Relaxed surfaces of SiGe3Ti4O16 (P-42m)

Miller indices refer to the conventional cell with roughly a = 5.2 Å, c = 9.5 Å. A slab's termination, or an adsorbate's site, needn't be the most stable one. Unless it was free, the lattice is the bulk crystal's, which may come from another functional.

A (111) slab (12 Ge, 64 O, 4 Si and 16 Ti atoms), relaxed in r2SCAN with the first 40 atoms held:
96
Lattice="7.3545 0 0 3.6772 10.2057 0 0 0 27.3129" pbc="T T F"
Ti 3.677 0.197 11.533
Ti 7.354 0.187 11.56
Ti 5.501 5.376 11.578
Ti 9.208 5.376 11.578
O 1.839 0.687 11.738
O 5.516 0.687 11.738
O 7.354 5.835 11.756
O 3.677 5.91 11.784
O 3.677 2.078 12.269
O 7.354 2.074 12.28
O 5.468 7.245 12.3
O 9.241 7.245 12.3
Ge 1.839 2.453 12.42
Ge 5.516 2.453 12.42
Si 3.677 7.556 12.42
Ge 7.354 7.556 12.42
O 1.839 4.219 13.102
O 5.516 4.219 13.102
O 3.677 9.202 13.056
O 7.354 9.276 13.085
O 3.677 7.222 14.21
O 1.833 2.167 14.281
O 5.521 2.167 14.281
O 7.354 7.187 14.3
Ti 1.824 4.051 15.009
Ti 5.53 4.051 15.009
Ti 3.677 9.078 14.964
Ti 7.354 9.067 14.991
O 3.677 4.51 15.186
O 7.354 4.585 15.215
O 5.516 9.567 15.168
O 9.193 9.567 15.168
O 3.677 0.749 15.71
O 7.354 0.753 15.7
O 5.564 5.92 15.73
O 9.145 5.92 15.73
Ge 1.839 1.128 15.85
Ge 5.516 1.128 15.85
Ge 3.677 6.231 15.85
Si 7.354 6.231 15.85
O 3.677 9.867 7.346
O 7.354 9.784 7.417
O 1.821 4.827 7.609
O 5.534 4.827 7.609
O 1.844 1.887 7.889
O 5.511 1.887 7.889
Ti 3.677 1.232 8.025
Ti 7.354 1.271 8.044
O 3.677 7.158 8.053
Ti 5.525 6.559 8.246
Ti 9.184 6.559 8.246
O 7.354 7.205 8.151
O 3.677 3.17 8.805
O 7.354 3.185 8.812
Ge 1.843 3.535 8.848
Ge 5.511 3.535 8.848
O 5.566 8.565 8.839
O 9.143 8.565 8.839
Ge 3.677 8.818 8.938
Si 7.354 8.822 8.93
O 3.677 0.345 9.632
O 7.354 0.419 9.676
O 5.477 5.928 9.846
O 9.232 5.928 9.846
O 1.845 3.536 10.729
O 5.509 3.536 10.729
O 3.677 8.517 10.849
O 7.354 8.552 10.76
O 7.354 7.862 16.541
O 1.821 2.862 16.591
O 5.533 2.862 16.591
O 3.677 7.929 16.581
O 3.677 5.757 17.636
O 7.354 5.815 17.562
O 1.828 0.731 17.66
O 5.526 0.731 17.66
Ti 7.354 7.626 18.531
Ti 1.852 2.554 18.593
Ti 5.502 2.554 18.593
Ti 3.677 7.572 18.595
O 3.677 3.164 18.708
O 5.509 8.178 18.696
O 9.2 8.178 18.696
O 7.354 3.101 18.798
Si 3.677 4.86 19.027
Ge 7.354 4.885 19.075
O 1.906 4.481 19.233
O 5.449 4.481 19.233
Ge 5.508 9.97 19.156
Ge 9.2 9.97 19.156
O 7.354 9.503 19.342
O 3.677 9.492 19.398
O 3.677 6.293 19.901
O 7.354 6.432 19.925
O 1.866 1.348 19.98
O 5.489 1.348 19.98

A (001) slab (6 Ge, 32 O, 2 Si and 8 Ti atoms), relaxed in r2SCAN:
48
Lattice="5.2004 0 0 0 5.2004 0 0 0 33.7403" pbc="T T F"
O 4.048 1.396 7.599
O 1.152 3.804 7.599
Ge 0 2.6 7.769
O 2.6 0 9.266
O 0 2.6 9.542
Ti 3.824 1.2 9.799
Ti 1.376 4 9.799
O 2.6 2.6 10.261
O 0 0 10.35
O 3.874 1.206 11.783
O 1.326 3.994 11.783
Si 0 0 12.112
Ge 2.6 2.6 12.108
O 1.222 1.311 12.445
O 3.978 3.889 12.445
O 0 0 13.874
O 2.6 2.6 13.953
Ti 1.287 1.294 14.446
Ti 3.914 3.906 14.446
O 2.6 0 14.968
O 0 2.6 14.984
O 1.297 1.295 16.466
O 3.903 3.905 16.466
Ge 2.6 0 16.864
Ge 0 2.6 16.876
O 3.905 1.297 17.274
O 1.295 3.903 17.274
O 2.6 0 18.756
O 0 2.6 18.772
Ti 3.906 1.287 19.294
Ti 1.294 3.914 19.294
O 2.6 2.6 19.787
O 0 0 19.866
O 3.889 1.222 21.295
O 1.311 3.978 21.295
Si 0 0 21.628
Ge 2.6 2.6 21.632
O 1.206 1.326 21.957
O 3.994 3.874 21.957
O 0 0 23.39
O 2.6 2.6 23.479
Ti 1.2 1.376 23.941
Ti 4 3.824 23.941
O 2.6 0 24.198
O 0 2.6 24.475
Ge 2.6 0 25.971
O 1.396 1.152 26.141
O 3.804 4.048 26.141

A (101) slab (9 Ge, 48 O, 3 Si and 12 Ti atoms), relaxed in r2SCAN with the first 27 atoms held:
72
Lattice="5.2004 0 0 0 10.8479 0 0 0 28.072" pbc="T T F"
O 1.266 6.176 11.594
O 3.904 1.418 11.914
O 3.934 6.761 11.914
O 0 4.314 12.019
O 0 9.624 11.957
Ge 0 0.438 12.865
Ti 3.911 3.193 12.877
Si 0 5.862 12.865
Ti 3.911 8.531 12.853
O 0 7.41 13.711
O 0 2.1 13.773
O 3.934 4.962 13.816
O 3.904 10.306 13.816
O 1.266 5.547 14.136
O 1.296 0.167 14.203
O 2.6 8.378 14.239
O 2.6 2.997 14.263
Ge 2.6 4.615 15.147
Ti 1.29 7.294 15.117
Ge 2.6 10.039 15.147
Ti 1.29 1.937 15.177
O 2.6 6.234 16.031
O 2.6 0.853 16.055
O 1.296 9.063 16.091
O 1.266 3.683 16.158
O 3.934 4.268 16.478
O 3.904 9.772 16.478
O 4.925 1.4 7.184
O 4.166 4.138 7.287
O 5.001 6.874 7.377
O 4.255 9.428 7.491
Ge 4.83 2.814 8.198
Ti 4.017 0.208 8.282
Ti 3.936 5.66 8.278
Si 4.807 8.169 8.332
O 3.471 2.143 9.126
O 3.56 7.59 9.227
O 0.958 2.946 9.347
O 0.88 8.406 9.329
O 0.01 10.829 9.496
O 4.975 5.171 9.557
O 2.405 5.55 9.56
O 2.607 0.014 9.667
Ti 1.185 4.445 10.496
Ti 1.229 9.865 10.469
Ge 2.629 1.626 10.648
Ge 2.617 7.013 10.689
O 2.54 3.311 11.422
O 2.529 8.666 11.452
O 1.326 0.771 11.584
O 5.1 7.223 16.526
O 5.076 1.911 16.613
Si 0.055 3.513 17.28
Ge 0.01 8.881 17.345
Ti 3.85 6.026 17.518
Ti 3.811 0.674 17.58
O 0.104 5.044 18.167
O 5.161 10.466 18.36
O 3.539 7.528 18.633
O 2.547 10.597 18.59
O 3.417 2.086 18.737
O 0.759 2.946 18.734
O 2.705 5.127 18.653
O 0.86 8.325 18.848
Ti 1.354 4.816 19.689
Ti 1.345 10.196 19.748
Ge 2.015 2.205 19.772
Ge 2.222 7.649 19.787
O 1.291 0.918 20.67
O 1.465 6.355 20.656
O 2.094 3.586 20.829
O 2.324 9.034 20.826

A (210) slab (15 Ge, 80 O, 5 Si and 20 Ti atoms), relaxed in r2SCAN with the first 42 atoms held:
120
Lattice="9.5202 0 0 0 11.6285 0 0 0 26.3285" pbc="T T F"
Ti 2.336 5.228 11.434
O 4.356 5.231 11.425
O 5.164 11.042 11.418
Ti 7.184 11.033 11.415
O 9.187 11.001 11.405
O 0.333 5.218 11.466
Ge 0 1.163 12.001
O 1.845 1.163 12.001
O 7.676 1.163 12.001
O 2.866 6.977 12.001
Ge 4.76 6.977 12.001
O 6.654 6.977 12.001
O 0.333 8.737 12.537
O 5.164 2.912 12.585
Ti 7.184 2.921 12.587
O 9.187 2.953 12.598
Ti 2.336 8.726 12.569
O 4.356 8.723 12.577
Si 0 4.651 13.164
O 1.764 4.651 13.164
O 7.756 4.651 13.164
O 2.866 10.466 13.164
Ge 4.76 10.466 13.164
O 6.654 10.466 13.164
O 9.187 6.35 13.73
O 5.164 6.39 13.744
Ti 7.184 6.382 13.741
O 0.333 0.566 13.791
Ti 2.336 0.577 13.759
O 4.356 0.58 13.751
O 2.866 2.326 14.327
Ge 4.76 2.326 14.327
O 6.654 2.326 14.327
Ge 0 8.14 14.327
O 1.845 8.14 14.327
O 7.676 8.14 14.327
O 0.333 4.085 14.863
Ti 2.336 4.075 14.895
O 4.356 4.072 14.903
O 5.164 9.889 14.91
Ti 7.184 9.898 14.913
O 9.187 9.93 14.924
O 7.735 11.01 7.029
O 1.445 10.909 7.378
O 3.997 6.889 7.697
O 0.397 6.056 7.827
Ge 9.291 11.111 7.794
O 5.017 0.388 7.913
Ti 6.752 0.785 7.883
O 6.817 2.618 7.85
O 8.98 1.267 8.019
Ti 2.116 6.625 8.029
O 1.883 8.333 8.167
O 6.578 8.222 8.489
O 1.815 2.474 8.581
Ge 4.83 8.104 8.621
Si 0.223 2.441 8.86
O 4.089 9.686 8.886
Ti 2.097 9.993 8.904
O 9.006 3.862 9.01
Ti 6.823 4.027 9.022
O 5.077 4.238 9.162
O 0.058 10.049 9.202
O 7.61 5.801 9.495
Ge 9.454 5.768 9.61
Ge 4.728 0.005 9.682
O 6.689 0.085 9.67
O 1.896 5.85 9.714
O 2.889 11.618 9.707
Ti 7.165 7.584 10.135
Ti 2.422 1.775 10.211
O 4.401 1.774 10.218
O 9.152 7.59 10.18
O 0.358 1.743 10.32
O 5.112 7.502 10.279
O 1.697 9.307 10.747
O 6.699 3.392 10.789
O 2.878 3.479 10.916
Ge 4.763 3.516 10.856
O 7.726 9.28 10.893
Si 9.485 9.302 10.882
O 7.728 0.029 15.375
Si 9.485 11.593 15.428
O 1.757 0.067 15.523
O 2.837 5.823 15.475
Ge 4.731 5.828 15.467
O 6.575 5.833 15.602
O 9.192 1.66 16.043
O 5.169 1.863 16.035
Ti 7.207 1.717 16.108
O 0.263 7.6 16.078
Ti 2.291 7.511 16.235
O 4.279 7.607 16.173
O 1.896 3.364 16.627
Ge 9.499 3.366 16.574
O 6.982 9.142 16.563
O 7.69 3.494 16.66
Ge 4.503 9.414 16.664
O 2.669 9.321 16.85
O 0.153 11.006 17.092
O 4.013 11.262 17.14
O 4.859 5.033 17.18
Ti 1.887 11.122 17.314
Ti 6.92 5.204 17.504
O 8.786 5.637 17.549
Ge 4.946 1.017 17.557
Si 0.025 7.072 17.639
O 6.667 0.922 17.743
O 1.642 6.915 17.857
O 6.508 6.846 18.216
Ti 6.926 8.539 18.222
O 5.203 9.289 18.304
O 0.248 3.172 18.381
O 1.997 0.928 18.457
O 4.185 2.28 18.49
Ti 1.98 2.776 18.464
O 8.784 8.172 18.536
Ge 4.567 4.061 18.631
O 6.246 4.255 19.036
O 2.956 4.206 19.287

A (110) slab (18 Ge, 96 O, 6 Si and 24 Ti atoms), relaxed in r2SCAN with the first 72 atoms held:
144
Lattice="7.3545 0 0 0 19.0403 0 0 0 25.828" pbc="T T F"
O 3.677 0.333 11.027
O 3.677 9.853 11.027
O 0 0.333 11.124
Ti 0 2.336 11.09
Ti 3.677 2.336 11.061
O 1.839 2.866 11.075
O 5.516 2.866 11.075
O 0 4.356 11.081
O 3.677 4.356 11.07
Ge 1.839 4.76 11.075
Ge 5.516 4.76 11.075
O 1.839 6.654 11.075
O 5.516 6.654 11.075
O 0 9.853 11.124
Ti 0 11.857 11.09
Ti 3.677 11.857 11.061
O 1.839 12.387 11.075
O 5.516 12.387 11.075
O 0 13.876 11.081
O 3.677 13.876 11.07
Ge 1.839 14.28 11.075
Ge 5.516 14.28 11.075
O 1.839 16.174 11.075
O 5.516 16.174 11.075
Si 0 0 12.914
Ge 3.677 0 12.914
O 0 1.764 12.914
O 3.677 1.845 12.914
O 1.833 5.164 12.914
O 5.521 5.164 12.914
Ti 1.824 7.184 12.914
Ti 5.53 7.184 12.914
O 3.677 7.676 12.914
O 0 7.756 12.914
O 1.79 9.187 12.914
O 5.564 9.187 12.914
Si 0 9.52 12.914
Ge 3.677 9.52 12.914
O 0 11.284 12.914
O 3.677 11.365 12.914
O 1.833 14.684 12.914
O 5.521 14.684 12.914
Ti 1.824 16.704 12.914
Ti 5.53 16.704 12.914
O 3.677 17.196 12.914
O 0 17.276 12.914
O 1.79 18.707 12.914
O 5.564 18.707 12.914
O 0 0.333 14.704
Ti 0 2.336 14.738
O 0 4.356 14.747
O 0 9.853 14.704
Ti 0 11.857 14.738
O 0 13.876 14.747
O 3.677 0.333 14.801
Ti 3.677 2.336 14.767
O 1.839 2.866 14.753
O 5.516 2.866 14.753
O 3.677 4.356 14.758
Ge 1.839 4.76 14.753
Ge 5.516 4.76 14.753
O 1.839 6.654 14.753
O 5.516 6.654 14.753
O 3.677 9.853 14.801
Ti 3.677 11.857 14.767
O 1.839 12.387 14.753
O 5.516 12.387 14.753
O 3.677 13.876 14.758
Ge 1.839 14.28 14.753
Ge 5.516 14.28 14.753
O 1.839 16.174 14.753
O 5.516 16.174 14.753
O 1.845 2.78 7.188
O 5.51 2.78 7.188
O 0 4.317 7.153
O 3.677 4.294 7.175
O 0 0.437 7.324
O 1.872 6.483 7.338
O 5.483 6.483 7.338
O 3.677 0.371 7.424
Ti 3.677 2.136 7.456
Ti 0 2.186 7.455
Ge 1.846 4.691 7.513
Ge 5.508 4.691 7.513
O 1.914 9.198 9.038
O 5.441 9.198 9.038
O 0 17.108 8.988
O 3.677 17.184 9.028
Ti 1.859 7.159 9.053
Ti 5.496 7.159 9.053
O 0 7.761 9.102
O 3.677 1.82 9.24
O 3.677 7.787 9.202
O 3.677 11.223 9.24
O 1.856 14.784 9.179
O 5.499 14.784 9.179
O 1.889 18.695 9.225
O 5.465 18.695 9.225
Ge 0 18.979 9.212
Si 3.677 18.976 9.202
O 0 1.907 9.25
O 1.834 5.065 9.258
O 5.521 5.065 9.258
O 0 11.338 9.259
Ti 1.853 16.533 9.266
Ti 5.502 16.533 9.266
Ge 0 9.589 9.368
Si 3.677 9.569 9.407
Si 3.677 0.048 16.421
Ge 0 0.069 16.46
O 3.677 1.703 16.588
O 0 1.818 16.569
O 1.856 5.264 16.649
O 5.499 5.264 16.649
Ti 1.853 7.013 16.563
Ti 5.502 7.013 16.563
O 1.889 9.175 16.603
O 5.465 9.175 16.603
Ge 0 9.459 16.616
Si 3.677 9.456 16.626
O 3.677 11.34 16.588
O 0 11.427 16.578
O 1.834 14.585 16.57
O 5.521 14.585 16.57
O 3.677 17.307 16.626
O 0 17.281 16.726
O 0 7.588 16.84
O 3.677 7.664 16.8
Ti 1.859 16.679 16.775
Ti 5.496 16.679 16.775
O 1.914 18.718 16.79
O 5.441 18.718 16.79
Ge 1.846 14.211 18.315
Ge 5.508 14.211 18.315
O 3.677 9.891 18.404
Ti 0 11.706 18.373
Ti 3.677 11.656 18.372
O 0 9.957 18.504
O 1.872 16.003 18.49
O 5.483 16.003 18.49
O 1.845 12.301 18.64
O 5.51 12.301 18.64
O 0 13.837 18.675
O 3.677 13.814 18.653
